Relaxed surfaces of Sn3I5Cl4Ga (P-3)

Miller indices refer to the conventional cell with roughly a = 7.7 Å, c = 19.0 Å. A slab's termination, or an adsorbate's site, needn't be the most stable one. Unless it was free, the lattice is the bulk crystal's, which may come from another functional.

A (0001) slab (8 Cl, 2 Ga, 10 I and 6 Sn atoms), relaxed in r2SCAN+rVV10:
26
Lattice="7.6821 0 0 -3.8411 6.6529 0 0 0 29.1611" pbc="T T F"
I 5.176 0.077 7.014
I 1.32 2.132 7.014
I 5.028 4.444 7.014
Sn 2.533 0.056 8.912
Sn 6.367 2.166 8.912
Sn 2.623 4.431 8.912
Cl 0 4.435 10.454
I 0 0 10.71
I 3.841 2.218 10.777
Ga 0 4.435 12.912
Cl 0.853 2.513 13.283
Cl -2.091 4.658 13.283
Cl 1.238 6.135 13.283
Cl 2.603 0.518 15.878
Cl 5.932 1.995 15.878
Cl 2.988 4.14 15.878
Ga 3.841 2.218 16.249
I 0 4.435 18.384
I 0 0 18.451
Cl 3.841 2.218 18.707
Sn 1.218 2.222 20.249
Sn -2.526 4.487 20.249
Sn 1.308 6.597 20.249
I -1.187 2.209 22.147
I 2.521 4.521 22.147
I -1.335 6.576 22.147

A (0001) slab (8 Cl, 2 Ga, 10 I and 6 Sn atoms), relaxed in r2SCAN+rVV10:
26
Lattice="7.6821 0 0 -3.8411 6.6529 0 0 0 29.8109" pbc="T T F"
Cl 2.797 0.395 6.924
Cl 5.941 2.224 6.924
Cl 2.785 4.033 6.924
Ga 3.841 2.218 7.306
I 0 0 9.488
I 0 4.435 9.491
Cl 3.841 2.218 9.763
Sn 1.219 2.218 11.32
Sn -2.529 4.488 11.32
Sn 1.31 6.599 11.32
I -1.185 2.223 13.217
I 2.508 4.515 13.217
I -1.323 6.567 13.217
I 5.164 0.085 16.594
I 1.333 2.138 16.594
I 5.026 4.43 16.594
Sn 2.531 0.054 18.491
Sn 6.37 2.165 18.491
Sn 2.622 4.434 18.491
Cl 0 4.435 20.048
I 0 0 20.323
I 3.841 2.218 20.32
Ga 0 4.435 22.505
Cl 1.056 2.62 22.887
Cl -2.1 4.429 22.887
Cl 1.045 6.257 22.887
